Relaxed point defects in KTl3Cr2V2F12 (P-4m2)

Each is one defect in a periodic cell, named by the atoms that it adds and removes. Nearby atoms may have rearranged, and its site needn't be the most stable one. Unless it was free, the lattice is the bulk crystal's, which may come from another functional.

One V vacancy (Cr8F48K4Tl12V7, net moment 5 μB), relaxed in r2SCAN:
79
Lattice="11.4835 0 0 0 -11.4835 0 -5.7417 5.7417 -8.987" pbc="T T T"
Tl -2.72 -2.871 -8.975
Tl 2.722 -2.871 -8.975
K 5.742 0.108 -8.963
K 5.742 5.636 -8.963
F -2.782 -5.774 -8.788
F 2.786 -5.774 -8.788
F -2.783 0.037 -8.79
F 2.786 0.037 -8.789
F 0.001 2.871 -8.382
F -4.395 -4.256 -6.996
F 4.398 -4.256 -6.996
Cr 5.743 -2.87 -7.005
F -4.395 -1.484 -6.998
F 4.398 -1.484 -6.997
F 1.381 -1.451 -6.75
F 4.356 1.455 -6.785
F 7.129 1.454 -6.787
Cr 5.743 2.872 -6.775
F 4.357 4.289 -6.785
F 7.13 4.289 -6.787
V -2.871 -5.739 -6.74
V 2.874 -5.739 -6.74
F -1.379 -4.289 -6.747
F 1.381 -4.289 -6.748
Cr 0.001 -2.87 -6.724
F -1.378 -1.451 -6.749
V -2.871 -0.001 -6.741
V 2.874 -0.001 -6.741
F -1.355 -7.237 -6.548
F 1.358 -7.237 -6.548
F -1.356 1.497 -6.547
F 1.357 1.496 -6.548
Cr 0.001 2.872 -6.505
F 5.743 -2.869 -5.127
F -2.916 -5.712 -4.685
F 2.917 -5.711 -4.684
F -2.916 -0.03 -4.686
F 2.918 -0.03 -4.685
Tl 3.033 -8.612 -4.481
Tl 8.453 -8.612 -4.48
Tl 0.001 -5.593 -4.451
Tl 0.001 -0.147 -4.45
F 0.001 2.872 -4.497
F 5.743 -8.61 -4.271
Tl 5.743 -5.578 -4.269
Tl 5.743 -0.162 -4.269
F 0.002 -2.869 -4.242
Tl 3.05 -2.87 -4.231
Tl 8.436 -2.87 -4.232
F 4.282 -10.086 -2.183
V 0.001 -8.612 -2.222
V 5.743 -8.612 -2.206
F 4.284 -7.137 -2.181
F 7.203 -7.137 -2.182
Cr 2.837 -5.775 -2.193
Cr 8.649 -5.775 -2.193
F 4.193 -4.41 -2.214
F 7.294 -4.41 -2.214
V 0.001 -2.87 -2.17
F 4.194 -1.329 -2.214
F 7.294 -1.331 -2.214
Cr 2.837 0.034 -2.193
Cr 8.649 0.034 -2.193
F 7.203 1.396 -2.184
F 1.428 -10.069 -2.147
F 10.057 -10.068 -2.147
F 1.429 -7.156 -2.148
F 10.057 -7.155 -2.147
F 1.417 -4.392 -2.136
F 10.07 -4.392 -2.135
F 1.417 -1.349 -2.135
F 10.07 -1.348 -2.134
K 5.744 -5.56 -0.176
K 5.744 -0.18 -0.176
F 5.743 -8.616 -0.144
F 0 -2.871 -0.122
Tl 3.019 -2.87 -0.149
Tl 8.467 -2.87 -0.149
F 0.001 -8.612 -0.009
